Relaxed point defects in Te2Tl2Ca (R-3m)

Each is one defect in a periodic cell, named by the atoms that it adds and removes. Nearby atoms may have rearranged, and its site needn't be the most stable one. Unless it was free, the lattice is the bulk crystal's, which may come from another functional.

One interstitial H atom (Ca10HTe20Tl20, charge +1), loosely relaxed in r2SCAN:
51
Lattice="4.6099 5.323 9.6253 11.5246 -3.9923 0 6.9148 6.6538 -9.6253" pbc="T T T"
Te 9.17 5.321 -7.825
Te 13.783 5.35 -7.817
Tl 6.886 3.984 -6.011
Tl 11.478 3.989 -6.01
Tl 16.07 4.068 -6.01
Tl 9.128 7.957 -5.991
Tl 13.776 2.635 -3.67
Tl 4.559 2.667 -3.651
Tl 6.755 6.719 -3.695
Tl 16.135 6.707 -3.652
Tl 11.62 6.806 -3.706
Tl 9.15 2.514 -3.637
Te 13.797 5.329 -1.888
Te 18.455 5.345 -1.866
Te 11.549 9.369 -1.874
Te 6.861 1.278 -1.847
Te 11.483 1.345 -1.814
Te 16.102 1.327 -1.829
Te 2.282 1.356 -1.813
Te 9.157 5.349 -1.796
H 8.229 5.896 -0.35
Ca 16.117 4.024 -0.08
Ca 11.512 -3.95 -0.014
Ca 4.55 -0.016 0.002
Ca 9.182 -0.007 -0.015
Ca 13.795 0.01 -0.007
Ca 6.762 3.851 -0.008
Ca 11.564 3.984 0.001
Ca 13.817 7.995 -0.037
Ca 18.417 8.007 -0.018
Ca 9.281 8.187 -0.021
Te 6.98 6.638 1.616
Te 9.183 2.693 1.749
Te 11.501 6.675 1.737
Te 11.49 -1.306 1.802
Te 4.54 2.642 1.846
Te 13.843 2.692 1.792
Te 16.113 6.654 1.778
Te 20.727 6.726 1.828
Tl 18.413 5.285 3.545
Tl 11.507 1.349 3.576
Tl 6.951 1.363 3.589
Tl 16.186 1.353 3.56
Tl 9.229 5.342 3.565
Tl 13.807 5.326 3.57
Tl 13.825 0.058 5.937
Tl 11.497 3.95 5.966
Tl 16.105 4.002 5.993
Tl 6.964 4.063 5.971
Te 9.201 2.668 7.806
Te 13.807 2.669 7.8

One interstitial H atom (Ca10HTe20Tl20, charge -1), relaxed in r2SCAN:
51
Lattice="4.6099 5.323 9.6253 11.5246 -3.9923 0 6.9148 6.6538 -9.6253" pbc="T T T"
Ca 6.916 6.641 -9.598
Te 9.235 5.33 -7.797
Te 13.866 5.328 -7.774
Tl 16.157 3.919 -5.998
Tl 6.897 3.971 -6.024
Tl 11.532 3.973 -6.011
Tl 9.269 8.009 -6.007
Tl 9.237 2.625 -3.658
Tl 11.535 6.651 -3.65
Tl 13.809 2.628 -3.625
Tl 4.581 2.681 -3.627
Tl 6.919 6.662 -3.645
Tl 16.149 6.666 -3.649
Te 9.219 5.321 -1.861
Te 11.547 9.35 -1.882
Te 6.939 1.322 -1.822
Te 16.14 1.332 -1.814
Te 13.842 5.334 -1.846
Te 18.455 5.329 -1.841
Te 2.411 1.271 -1.697
Te 11.522 1.422 -1.703
Ca 13.82 8.026 -0.055
Ca 9.226 0.019 0.029
Ca 13.859 -0.023 0.021
Ca 6.918 3.968 -0.024
Ca 16.147 4.006 -0.003
Ca 11.504 4.074 0.003
Ca 9.271 8.015 -0.042
Ca 18.456 7.986 0
Ca 4.676 -0.014 0.056
Te 13.769 2.649 1.704
Te 7 6.63 1.683
Te 16.122 6.744 1.689
Te 11.532 -1.327 1.826
Te 4.64 2.661 1.82
Te 9.213 2.684 1.823
Te 11.542 6.709 1.754
Te 20.768 6.655 1.79
Tl 11.538 1.345 3.594
Tl 6.903 1.367 3.641
Tl 16.149 1.731 3.633
H 16.145 4.017 3.638
Tl 18.107 5.125 3.628
Tl 9.288 5.384 3.57
Tl 14.23 5.106 3.67
Tl 13.842 0.068 5.966
Tl 11.566 4.02 5.966
Tl 6.947 4.063 5.951
Tl 16.196 4.007 6.298
Te 9.244 2.68 7.781
Te 13.79 2.653 7.89

One interstitial H atom (Ca10HTe20Tl20, atomic moments summing to 0.5 μB), relaxed in r2SCAN:
51
Lattice="4.6099 5.323 9.6253 11.5246 -3.9923 0 6.9148 6.6538 -9.6253" pbc="T T T"
Ca 18.431 2.664 -9.612
Te 9.219 5.334 -7.806
Te 13.835 5.337 -7.805
Tl 6.923 3.988 -5.99
Tl 11.532 4 -5.995
Tl 16.138 3.998 -5.986
Tl 9.222 7.984 -5.984
Tl 4.609 2.676 -3.603
Tl 9.225 2.684 -3.594
Tl 13.836 2.689 -3.591
Tl 6.916 6.648 -3.615
Tl 11.514 6.67 -3.588
Tl 16.109 6.707 -3.647
Te 18.43 5.393 -1.901
Te 2.307 1.334 -1.787
Te 6.921 1.332 -1.792
Te 11.535 1.335 -1.79
Te 16.152 1.34 -1.776
Te 9.206 5.332 -1.766
Te 13.833 5.328 -1.788
Te 11.503 9.317 -1.792
Ca 4.612 0.003 0.013
Ca 9.227 0.007 0.013
Ca 13.839 0.01 0.029
Ca 6.916 3.981 0.032
Ca 11.535 3.997 0.036
Ca 16.162 3.999 0.024
Ca 9.186 7.993 0.026
Ca 13.817 7.99 0.014
Ca 18.444 8.005 0.008
H 18.439 3.967 0.068
Te 11.524 -1.324 1.824
Te 4.611 2.659 1.833
Te 9.221 2.664 1.841
Te 13.846 2.669 1.847
Te 11.515 6.661 1.842
Te 16.148 6.663 1.813
Te 20.729 6.656 1.827
Te 6.914 6.584 1.969
Tl 6.918 1.319 3.65
Tl 11.528 1.329 3.639
Tl 13.844 5.325 3.641
Tl 16.117 1.258 3.708
Tl 9.249 5.268 3.707
Tl 18.438 5.351 3.665
Tl 13.826 0.054 5.974
Tl 6.906 4.001 6.031
Tl 11.531 4.009 6.017
Tl 16.14 3.998 6.018
Te 9.22 2.664 7.825
Te 13.834 2.664 7.827
